Relaxed structures: I41/amd TiO2(112) on Cmc21 ZrGeTe4(010)

3 cells of TiO2(112) on 2 of ZrGeTe4(010), with [3-1-1] along [100]; the film is strained by +4.6% and −3.4% in the plane and −0.7% along its normal. The learned potential PET-MAD placed the film on the substrate, for up to three pairs of terminations. DFT then relaxed up to 6 Å on each side of the interface, with the rest of the substrate held and the rest of the film rigid, and the same atoms of each slab alone.

The interface (12 Ge, 96 O, 48 Te, 48 Ti and 12 Zr atoms), relaxed in r2SCAN+rVV10:
216
Lattice="-7.9903 0 0 -3.9951 -11.0912 0 0 0 57.6" pbc="T T F"
Te -7.984 -0.366 6.986
Te -3.989 -0.366 6.986
Te -7.988 -9.011 8.224
Te -3.993 -9.011 8.224
Te -5.997 -3.047 8.581
Te -2.002 -3.047 8.581
Zr -9.986 -11.069 9.107
Zr -5.991 -11.069 9.107
Te -9.989 -6.395 10.226
Te -5.994 -6.395 10.226
Ge -7.992 -3.4 10.342
Ge -3.997 -3.4 10.342
Ge -9.988 -8.96 11.026
Ge -5.993 -8.96 11.026
Te -7.987 -0.834 11.145
Te -3.992 -0.834 11.145
Zr -7.99 -5.539 12.252
Zr -3.995 -5.539 12.252
Te -7.99 -8.571 12.77
Te -3.995 -8.571 12.77
Te -5.993 -3.478 13.102
Te -1.998 -3.478 13.102
Te -9.988 -5.872 14.435
Te -5.993 -5.872 14.435
Te -5.993 -0.327 15.028
Te -1.998 -0.327 15.028
Te -9.988 -9.024 16.361
Te -5.993 -9.024 16.361
Te -7.99 -3.026 16.694
Te -3.995 -3.026 16.694
Zr -7.99 -11.085 17.212
Zr -3.995 -11.085 17.212
Te -7.99 -6.396 18.345
Te -3.995 -6.396 18.345
Ge -5.993 -3.427 18.444
Ge -1.998 -3.427 18.444
Ge -7.99 -8.972 19.147
Ge -3.995 -8.972 19.147
Te -5.993 -0.85 19.246
Te -1.998 -0.85 19.246
Zr -5.993 -5.539 20.379
Zr -1.998 -5.539 20.379
Te -9.988 -8.571 20.898
Te -5.993 -8.571 20.898
Te -7.99 -3.478 21.23
Te -3.995 -3.478 21.23
Te -7.99 -5.872 22.563
Te -3.995 -5.872 22.563
Te -7.99 -0.327 23.156
Te -3.995 -0.327 23.156
Te -7.99 -9.024 24.489
Te -3.995 -9.024 24.489
Te -5.993 -3.026 24.821
Te -1.998 -3.026 24.821
Zr -9.988 -11.089 25.334
Zr -5.993 -11.084 25.344
Te -9.966 -6.408 26.434
Te -5.996 -6.413 26.421
Ge -7.984 -3.41 26.575
Ge -4 -3.397 26.565
Ge -9.983 -8.973 27.266
Ge -5.992 -8.965 27.283
Te -7.981 -0.845 27.377
Te -3.995 -0.841 27.375
Zr -3.99 -5.532 28.425
Zr -7.977 -5.539 28.472
Te -7.999 -8.59 29.045
Te -3.986 -8.599 29.032
Te -2.007 -3.422 29.321
Te -5.997 -3.53 29.411
Te -5.922 -6.035 30.527
Te -10.018 -5.817 30.591
O -4.372 -10.727 32.6
O -3.125 -8.123 32.571
O -4.413 -3.289 32.584
O -3.207 -0.674 32.591
O -8.263 -7.141 32.721
O -7.312 -4.291 32.699
Ti -6.005 -10.765 33.514
Ti -9.962 -7.079 33.534
Ti -11.358 -9.636 33.644
Ti -6.027 -3.344 33.554
Ti -3.386 -2.223 33.63
Ti -7.34 -5.909 33.682
O -5.731 -4.779 34.544
O -4.853 -9.342 34.592
O -9.797 -8.449 34.64
O -8.843 -5.67 34.617
O -4.842 -1.968 34.628
O -1.764 -1.058 34.578
O -10.311 -10.827 34.831
O -7.32 -9.833 34.763
O -3.315 -6.146 34.763
O -2.33 -3.423 34.829
O -7.315 -2.433 34.794
O -6.326 -7.112 34.885
Ti -8.969 -9.701 35.776
Ti -4.962 -6.013 35.779
Ti -1 -2.308 35.777
Ti -6.171 -8.751 35.911
Ti -2.177 -5.049 35.904
Ti -6.178 -1.343 35.929
O -7.809 -8.536 36.846
O -4.748 -7.59 36.763
O -3.814 -4.829 36.841
O -8.765 -3.888 36.762
O -7.818 -1.129 36.849
O -4.768 -0.191 36.77
O -5.358 -9.919 37.224
O -10.272 -9.017 37.177
O -9.352 -6.221 37.226
O -6.281 -5.298 37.152
O -5.361 -2.523 37.233
O -2.29 -1.61 37.155
Ti -3.979 -8.735 38.092
Ti -7.974 -5.038 38.092
Ti -3.979 -1.341 38.092
Ti -9.102 -7.88 38.202
Ti -5.107 -4.183 38.202
Ti -1.112 -0.486 38.202
O -3.752 -10.36 39.077
O -2.795 -7.615 39.148
O -7.748 -6.663 39.077
O -6.79 -3.918 39.148
O -3.752 -2.966 39.077
O -2.795 -0.221 39.148
O -8.291 -8.993 39.538
O -5.256 -8.039 39.464
O -4.296 -5.296 39.538
O -9.251 -4.342 39.464
O -8.291 -1.599 39.538
O -5.256 -0.645 39.464
Ti -6.937 -7.776 40.408
Ti -2.942 -4.079 40.408
Ti -6.937 -0.381 40.408
Ti -8.065 -10.617 40.518
Ti -4.069 -6.92 40.518
Ti -8.065 -3.223 40.518
O -6.71 -9.4 41.393
O -2.715 -5.703 41.393
O -6.71 -2.006 41.393
O -9.748 -10.352 41.464
O -5.753 -6.655 41.464
O -1.758 -2.958 41.464
O -4.218 -10.777 41.78
O -8.214 -7.08 41.78
O -4.218 -3.382 41.78
O -3.259 -8.034 41.854
O -7.254 -4.337 41.854
O -3.259 -0.639 41.854
Ti -5.9 -10.513 42.724
Ti -9.895 -6.816 42.724
Ti -5.9 -3.119 42.724
Ti -11.023 -9.658 42.835
Ti -7.027 -5.96 42.835
Ti -3.032 -2.264 42.835
O -9.668 -8.441 43.709
O -5.673 -4.744 43.709
O -1.678 -1.046 43.709
O -4.716 -9.392 43.781
O -8.711 -5.695 43.781
O -4.716 -1.998 43.781
O -7.176 -9.817 44.096
O -3.181 -6.12 44.096
O -7.176 -2.423 44.096
O -10.212 -10.771 44.17
O -6.217 -7.074 44.17
O -2.222 -3.377 44.17
Ti -8.857 -9.553 45.041
Ti -4.862 -5.856 45.041
Ti -0.867 -2.159 45.041
Ti -5.99 -8.698 45.151
Ti -1.995 -5.001 45.151
Ti -5.99 -1.304 45.151
O -4.615 -7.523 46.006
O -8.61 -3.826 46.006
O -4.615 -0.129 46.006
O -7.686 -8.443 46.089
O -3.691 -4.745 46.089
O -7.686 -1.048 46.089
O -10.146 -8.911 46.395
O -6.15 -5.213 46.395
O -2.155 -1.516 46.395
O -5.212 -9.854 46.469
O -9.207 -6.157 46.469
O -5.212 -2.459 46.469
Ti -3.796 -8.709 47.325
Ti -7.792 -5.012 47.325
Ti -3.796 -1.315 47.325
Ti -9.012 -7.726 47.458
Ti -5.017 -4.029 47.458
Ti -1.022 -0.332 47.458
O -11.622 -10.323 48.374
O -10.671 -7.579 48.443
O -7.627 -6.627 48.374
O -6.676 -3.882 48.443
O -3.632 -2.929 48.374
O -2.681 -0.185 48.443
O -5.123 -8.095 48.625
O -9.118 -4.398 48.625
O -5.123 -0.701 48.625
O -8.261 -8.95 48.702
O -4.266 -5.253 48.702
O -8.261 -1.556 48.702
Ti -6.612 -7.858 49.577
Ti -2.617 -4.161 49.577
Ti -6.612 -0.464 49.577
Ti -8.005 -10.377 49.709
Ti -4.01 -6.68 49.709
Ti -8.005 -2.983 49.709
O -9.634 -10.45 50.636
O -6.768 -9.415 50.62
O -5.639 -6.753 50.636
O -2.773 -5.718 50.62
O -1.644 -3.056 50.636
O -6.768 -2.021 50.62

The strained slab of I41/amd TiO2(112) alone (96 O and 48 Ti atoms), relaxed in r2SCAN+rVV10:
144
Lattice="-7.9903 0 0 -3.9951 -11.0912 0 0 0 32" pbc="T T F"
O -4.363 -10.705 6.988
O -3.202 -8.054 6.988
O -8.358 -7.007 6.988
O -7.197 -4.357 6.988
O -4.363 -3.31 6.989
O -3.203 -0.66 6.987
Ti -5.994 -10.76 7.907
Ti -9.989 -7.063 7.907
Ti -5.994 -3.366 7.907
Ti -11.365 -9.603 8.026
Ti -7.369 -5.905 8.026
Ti -3.374 -2.208 8.026
O -4.85 -9.345 8.993
O -9.739 -8.461 8.954
O -8.845 -5.648 8.993
O -5.744 -4.763 8.955
O -4.85 -1.95 8.993
O -1.749 -1.067 8.955
O -10.333 -10.815 9.229
O -7.316 -9.848 9.156
O -6.337 -7.118 9.228
O -3.321 -6.151 9.156
O -2.342 -3.421 9.229
O -7.316 -2.454 9.156
Ti -8.98 -9.71 10.155
Ti -4.984 -6.013 10.155
Ti -0.989 -2.316 10.155
Ti -6.184 -8.746 10.292
Ti -2.189 -5.049 10.292
Ti -6.184 -1.352 10.292
O -4.776 -7.589 11.148
O -8.771 -3.892 11.148
O -4.776 -0.195 11.148
O -7.822 -8.534 11.224
O -3.827 -4.837 11.224
O -7.822 -1.14 11.225
O -10.29 -9.007 11.534
O -6.294 -5.31 11.534
O -2.299 -1.613 11.534
O -5.37 -9.922 11.606
O -9.365 -6.225 11.607
O -5.37 -2.528 11.607
Ti -3.991 -8.741 12.469
Ti -7.986 -5.044 12.469
Ti -3.991 -1.347 12.469
Ti -9.114 -7.886 12.579
Ti -5.119 -4.189 12.579
Ti -1.124 -0.492 12.579
O -3.764 -10.366 13.454
O -2.807 -7.621 13.525
O -7.76 -6.669 13.454
O -6.803 -3.924 13.525
O -3.764 -2.972 13.454
O -2.807 -0.227 13.525
O -5.268 -8.045 13.841
O -9.263 -4.348 13.841
O -5.268 -0.651 13.841
O -8.303 -8.999 13.915
O -4.308 -5.302 13.915
O -8.303 -1.605 13.915
Ti -6.949 -7.782 14.785
Ti -2.954 -4.085 14.785
Ti -6.949 -0.387 14.785
Ti -8.077 -10.623 14.895
Ti -4.082 -6.926 14.895
Ti -8.077 -3.229 14.895
O -9.76 -10.358 15.841
O -6.722 -9.406 15.77
O -5.765 -6.661 15.841
O -2.727 -5.709 15.77
O -1.77 -2.964 15.841
O -6.722 -2.012 15.77
O -4.231 -10.783 16.157
O -3.271 -8.04 16.231
O -8.226 -7.086 16.157
O -7.266 -4.343 16.231
O -4.231 -3.388 16.157
O -3.271 -0.645 16.231
Ti -5.912 -10.519 17.101
Ti -9.907 -6.822 17.101
Ti -5.912 -3.125 17.101
Ti -11.035 -9.664 17.212
Ti -7.039 -5.966 17.212
Ti -3.044 -2.269 17.212
O -9.68 -8.447 18.086
O -5.685 -4.75 18.086
O -1.69 -1.052 18.086
O -4.728 -9.398 18.157
O -8.723 -5.701 18.157
O -4.728 -2.004 18.157
O -10.224 -10.777 18.547
O -7.188 -9.823 18.473
O -6.229 -7.08 18.547
O -3.193 -6.126 18.473
O -2.234 -3.383 18.547
O -7.188 -2.429 18.473
Ti -8.87 -9.559 19.418
Ti -4.874 -5.862 19.418
Ti -0.879 -2.165 19.418
Ti -6.002 -8.704 19.528
Ti -2.007 -5.007 19.528
Ti -6.002 -1.31 19.528
O -4.627 -7.529 20.383
O -8.622 -3.832 20.383
O -4.627 -0.135 20.383
O -7.699 -8.448 20.466
O -3.703 -4.751 20.466
O -7.698 -1.054 20.466
O -5.224 -9.86 20.846
O -10.157 -8.916 20.772
O -9.219 -6.162 20.846
O -6.162 -5.22 20.772
O -5.224 -2.466 20.846
O -2.167 -1.522 20.772
Ti -3.808 -8.715 21.703
Ti -7.804 -5.018 21.703
Ti -3.808 -1.321 21.703
Ti -9.024 -7.732 21.835
Ti -5.029 -4.035 21.835
Ti -1.034 -0.338 21.835
O -11.634 -10.329 22.751
O -10.683 -7.585 22.82
O -7.639 -6.633 22.751
O -6.688 -3.888 22.82
O -3.644 -2.935 22.751
O -2.693 -0.191 22.82
O -5.135 -8.101 23.002
O -9.13 -4.404 23.002
O -5.135 -0.707 23.002
O -8.273 -8.956 23.079
O -4.278 -5.259 23.079
O -8.273 -1.562 23.079
Ti -6.624 -7.864 23.954
Ti -2.629 -4.167 23.954
Ti -6.624 -0.47 23.954
Ti -8.017 -10.383 24.086
Ti -4.022 -6.686 24.086
Ti -8.017 -2.989 24.086
O -9.646 -10.456 25.013
O -6.78 -9.421 24.997
O -5.651 -6.759 25.013
O -2.785 -5.724 24.997
O -1.656 -3.062 25.013
O -6.78 -2.027 24.997
